Relaxed surfaces of NbMnCo4 (F-43m)

Miller indices refer to the conventional cell with roughly a = 6.6 Å. A slab's termination, or an adsorbate's site, needn't be the most stable one. Unless it was free, the lattice is the bulk crystal's, which may come from another functional.

A (111) slab with H added as an adsorbate (36 Co, 1 H, 9 Mn and 9 Nb atoms, net moment 86.4 μB), relaxed in r2SCAN with the first 27 atoms held:
55
Lattice="0 8.1738 0 -7.0787 4.0869 0 0 0 24.8968" pbc="T T F"
Co 0 1.376 6.177
Co -5.887 3.399 6.177
Co -3.551 3.399 6.177
Co -1.168 3.399 6.177
Co -2.36 5.463 6.177
Co -5.911 7.486 6.177
Co -3.527 7.486 6.177
Co -1.192 7.486 6.177
Co -4.719 9.55 6.177
Nb -2.36 1.362 7.559
Nb -4.719 5.449 7.559
Nb 0 5.449 7.559
Co 0 0 8.095
Co -2.36 4.087 8.095
Co -4.719 8.174 8.095
Mn -4.719 2.725 8.552
Mn 0 2.725 8.552
Mn -2.36 6.812 8.552
Co -1.174 0.678 9.993
Co -2.36 2.731 9.993
Co -5.904 4.765 9.993
Co -3.534 4.765 9.993
Co -1.185 4.765 9.993
Co -4.719 6.818 9.993
Co 0 6.818 9.993
Co -5.893 8.852 9.993
Co -3.545 8.852 9.993
Nb -4.718 2.726 11.421
Nb -0.002 2.726 11.424
Nb -2.356 6.81 11.426
Co 0 5.445 11.932
Co -4.707 5.454 11.95
Co -2.36 9.531 11.95
Mn -0.001 0.007 12.405
Mn -2.362 4.085 12.367
Mn -4.714 8.176 12.387
Co -1.194 6.134 13.838
Co -1.184 2.019 13.88
Co -4.764 4.08 13.853
Co -0.014 4.084 13.851
Co -5.921 6.118 13.858
Co -3.545 6.133 13.889
Co -2.378 8.154 13.882
Co -5.911 10.208 13.868
Co -3.557 10.201 13.857
Nb -2.398 4.055 15.111
Nb -4.765 8.147 15.183
Nb -0.048 8.139 15.253
Co 0 2.728 15.822
Co -4.743 10.888 15.815
Co -2.312 6.876 15.895
Mn -2.41 1.435 16.196
Mn -4.692 5.436 16.163
Mn -0.047 5.405 16.174
H -0.883 7.093 16.784

A (111) slab with H added as an adsorbate (36 Co, 1 H, 9 Mn and 9 Nb atoms, net moment 86.2 μB), relaxed in r2SCAN with the first 27 atoms held:
55
Lattice="0 8.1738 0 -7.0787 4.0869 0 0 0 24.8968" pbc="T T F"
Co 0 1.376 6.177
Co -5.887 3.399 6.177
Co -3.551 3.399 6.177
Co -1.168 3.399 6.177
Co -2.36 5.463 6.177
Co -5.911 7.486 6.177
Co -3.527 7.486 6.177
Co -1.192 7.486 6.177
Co -4.719 9.55 6.177
Nb -2.36 1.362 7.559
Nb -4.719 5.449 7.559
Nb 0 5.449 7.559
Co 0 0 8.095
Co -2.36 4.087 8.095
Co -4.719 8.174 8.095
Mn -4.719 2.725 8.552
Mn 0 2.725 8.552
Mn -2.36 6.812 8.552
Co -1.174 0.678 9.993
Co -2.36 2.731 9.993
Co -5.904 4.765 9.993
Co -3.534 4.765 9.993
Co -1.185 4.765 9.993
Co -4.719 6.818 9.993
Co 0 6.818 9.993
Co -5.893 8.852 9.993
Co -3.545 8.852 9.993
Nb -4.719 2.724 11.421
Nb 0 2.729 11.427
Nb -2.36 6.811 11.421
Co -2.359 1.366 11.942
Co 0 5.444 11.95
Co -4.72 5.452 11.942
Mn -2.36 4.085 12.382
Mn -4.719 8.172 12.382
Mn 0 8.173 12.391
Co -3.533 2.061 13.857
Co -1.172 2.064 13.862
Co -4.724 4.101 13.878
Co 0 4.091 13.88
Co -3.545 6.148 13.857
Co -5.907 6.151 13.862
Co -1.174 6.162 13.855
Co -2.355 8.188 13.878
Co -5.905 10.248 13.855
Nb 0 0.061 15.222
Nb -2.361 4.142 15.162
Nb -4.718 8.229 15.162
Co -4.71 2.724 15.817
Co -2.369 6.811 15.817
Co 0 2.66 15.891
Mn -2.383 1.383 16.198
Mn 0 5.437 16.161
Mn -4.696 5.47 16.198
H 0 1.273 16.818

A (111) slab with H added as an adsorbate (36 Co, 1 H, 9 Mn and 9 Nb atoms, net moment 85.2 μB), relaxed in r2SCAN with the first 27 atoms held:
55
Lattice="0 8.1738 0 -7.0787 4.0869 0 0 0 24.8968" pbc="T T F"
Mn -2.36 1.362 6.19
Mn -4.719 5.449 6.19
Mn 0 5.449 6.19
Co -4.719 2.725 6.575
Co 0 2.725 6.575
Co -2.36 6.812 6.575
Nb 0 0 7.211
Nb -2.36 4.087 7.211
Nb -4.719 8.174 7.211
Co -3.538 2.043 8.526
Co -1.181 2.043 8.526
Co -4.719 4.089 8.526
Co 0 4.089 8.526
Co -5.897 6.129 8.526
Co -3.541 6.129 8.526
Co -1.178 6.129 8.526
Co -2.36 8.176 8.526
Co -5.9 10.216 8.526
Mn 0 0 9.993
Mn -2.36 4.087 9.993
Mn -4.719 8.174 9.993
Co -2.36 1.362 10.468
Co -4.719 5.449 10.468
Co 0 5.449 10.468
Nb -4.719 2.725 10.956
Nb 0 2.725 10.956
Nb -2.36 6.812 10.956
Co -1.175 0.679 12.408
Co -2.359 2.729 12.408
Co -5.904 4.766 12.408
Co -3.543 4.77 12.394
Co -1.184 4.765 12.408
Co -4.72 6.816 12.407
Co 0 6.807 12.394
Co -5.895 8.851 12.408
Co -3.536 8.857 12.394
Mn -4.72 2.724 13.822
Mn -2.36 6.811 13.822
Mn 0 2.725 13.867
Co -2.373 4.094 14.309
Co -4.706 8.181 14.309
Co 0 8.158 14.309
Nb -2.353 1.366 14.817
Nb 0 5.441 14.818
Nb -4.726 5.453 14.817
Co 0 1.376 16.221
Co -3.58 3.442 16.225
Co -1.168 3.4 16.223
Co -2.411 5.468 16.224
Co -1.17 7.44 16.224
Co -5.909 7.487 16.224
Co -3.498 7.528 16.225
Co -4.667 9.555 16.224
Co -5.909 11.527 16.224
H 0 2.724 17.321

A (111) slab with OH added as an adsorbate (36 Co, 1 H, 9 Mn, 9 Nb and 1 O atoms, net moment 86.3 μB), relaxed in r2SCAN with the first 27 atoms held:
56
Lattice="0 8.1738 0 -7.0787 4.0869 0 0 0 24.8968" pbc="T T F"
Co 0 1.376 6.177
Co -5.887 3.399 6.177
Co -3.551 3.399 6.177
Co -1.168 3.399 6.177
Co -2.36 5.463 6.177
Co -5.911 7.486 6.177
Co -3.527 7.486 6.177
Co -1.192 7.486 6.177
Co -4.719 9.55 6.177
Nb -2.36 1.362 7.559
Nb -4.719 5.449 7.559
Nb 0 5.449 7.559
Co 0 0 8.095
Co -2.36 4.087 8.095
Co -4.719 8.174 8.095
Mn -4.719 2.725 8.552
Mn 0 2.725 8.552
Mn -2.36 6.812 8.552
Co -1.174 0.678 9.993
Co -2.36 2.731 9.993
Co -5.904 4.765 9.993
Co -3.534 4.765 9.993
Co -1.185 4.765 9.993
Co -4.719 6.818 9.993
Co 0 6.818 9.993
Co -5.893 8.852 9.993
Co -3.545 8.852 9.993
Nb -7.074 6.822 11.431
Nb -2.362 6.822 11.42
Nb -4.722 10.897 11.43
Co -2.352 1.372 11.943
Co -4.722 5.454 11.949
Co -7.077 9.53 11.933
Mn -7.077 4.094 12.354
Mn -2.371 4.092 12.379
Mn -4.724 8.172 12.428
Co -1.201 6.114 13.821
Co -2.404 8.172 13.845
Co -1.177 2.049 13.859
Co -4.73 4.08 13.864
Co -5.905 6.135 13.876
Co -3.559 6.139 13.894
Co -7.078 8.156 13.896
Co -5.908 10.194 13.861
Co -3.559 10.202 13.856
Nb -0.039 8.171 15.095
Nb -2.369 4.075 15.156
Nb -4.735 8.179 15.314
Co -2.328 6.816 15.801
Co -4.731 10.843 15.822
Co -0.055 2.823 15.922
Mn -2.321 1.37 16.141
Mn -4.748 5.301 16.198
Mn -0.083 5.582 16.155
O -5.409 7.041 17.053
H -5.359 7.362 17.958

A (111) slab with OH added as an adsorbate (36 Co, 1 H, 9 Mn, 9 Nb and 1 O atoms, net moment 86.3 μB), relaxed in r2SCAN with the first 27 atoms held:
56
Lattice="0 8.1738 0 -7.0787 4.0869 0 0 0 24.8968" pbc="T T F"
Co 0 1.376 6.177
Co -5.887 3.399 6.177
Co -3.551 3.399 6.177
Co -1.168 3.399 6.177
Co -2.36 5.463 6.177
Co -5.911 7.486 6.177
Co -3.527 7.486 6.177
Co -1.192 7.486 6.177
Co -4.719 9.55 6.177
Nb -2.36 1.362 7.559
Nb -4.719 5.449 7.559
Nb 0 5.449 7.559
Co 0 0 8.095
Co -2.36 4.087 8.095
Co -4.719 8.174 8.095
Mn -4.719 2.725 8.552
Mn 0 2.725 8.552
Mn -2.36 6.812 8.552
Co -1.174 0.678 9.993
Co -2.36 2.731 9.993
Co -5.904 4.765 9.993
Co -3.534 4.765 9.993
Co -1.185 4.765 9.993
Co -4.719 6.818 9.993
Co 0 6.818 9.993
Co -5.893 8.852 9.993
Co -3.545 8.852 9.993
Nb -0.003 2.721 11.428
Nb -2.365 6.808 11.425
Nb -4.724 10.897 11.428
Co -2.359 1.369 11.941
Co -4.723 5.447 11.949
Co -7.072 9.533 11.941
Mn -7.074 4.09 12.407
Mn -2.365 4.087 12.369
Mn -4.722 8.17 12.369
Co -3.543 2.062 13.837
Co -7.064 8.161 13.837
Co -1.15 2.03 13.879
Co -4.71 4.095 13.885
Co -5.888 6.134 13.885
Co -3.525 6.139 13.85
Co -1.161 6.146 13.851
Co -2.337 8.182 13.851
Co -5.895 10.249 13.879
Nb -2.328 4.09 15.126
Nb -4.701 8.2 15.126
Nb -0.027 8.158 15.279
Co -2.311 6.839 15.817
Co -0.081 2.689 15.879
Co -4.79 10.846 15.879
Mn -0.034 5.339 16.137
Mn -2.471 9.562 16.137
Mn -4.548 5.548 16.177
O -6.103 4.651 17.074
H -6.398 4.48 17.972

A (111) slab (36 Co, 9 Mn and 9 Nb atoms, net moment 86.2 μB), relaxed in r2SCAN with the first 27 atoms held:
54
Lattice="0 8.1738 0 -7.0787 4.0869 0 0 0 24.8968" pbc="T T F"
Co 0 1.376 6.177
Co -5.887 3.399 6.177
Co -3.551 3.399 6.177
Co -1.168 3.399 6.177
Co -2.36 5.463 6.177
Co -5.911 7.486 6.177
Co -3.527 7.486 6.177
Co -1.192 7.486 6.177
Co -4.719 9.55 6.177
Nb -2.36 1.362 7.559
Nb -4.719 5.449 7.559
Nb 0 5.449 7.559
Co 0 0 8.095
Co -2.36 4.087 8.095
Co -4.719 8.174 8.095
Mn -4.719 2.725 8.552
Mn 0 2.725 8.552
Mn -2.36 6.812 8.552
Co -1.174 0.678 9.993
Co -2.36 2.731 9.993
Co -5.904 4.765 9.993
Co -3.534 4.765 9.993
Co -1.185 4.765 9.993
Co -4.719 6.818 9.993
Co 0 6.818 9.993
Co -5.893 8.852 9.993
Co -3.545 8.852 9.993
Nb -4.72 2.725 11.422
Nb 0.001 2.727 11.421
Nb -2.359 6.812 11.422
Co -2.356 1.364 11.946
Co -4.72 5.447 11.947
Co -0.002 5.453 11.938
Mn 0.001 0.004 12.381
Mn -2.363 4.087 12.385
Mn -4.715 8.174 12.402
Co -1.182 2.046 13.869
Co -4.718 4.089 13.871
Co -5.895 6.141 13.871
Co -3.541 6.139 13.872
Co -1.182 6.126 13.863
Co -7.071 8.171 13.864
Co -2.371 8.174 13.87
Co -5.895 10.211 13.865
Co -3.546 10.214 13.869
Nb -2.356 4.086 15.171
Nb -4.723 8.179 15.222
Nb -0.008 8.173 15.156
Co -7.068 6.822 15.825
Co -2.371 6.816 15.823
Co -4.719 10.882 15.822
Mn -2.334 1.371 16.202
Mn -4.727 5.42 16.198
Mn -0.022 5.471 16.199
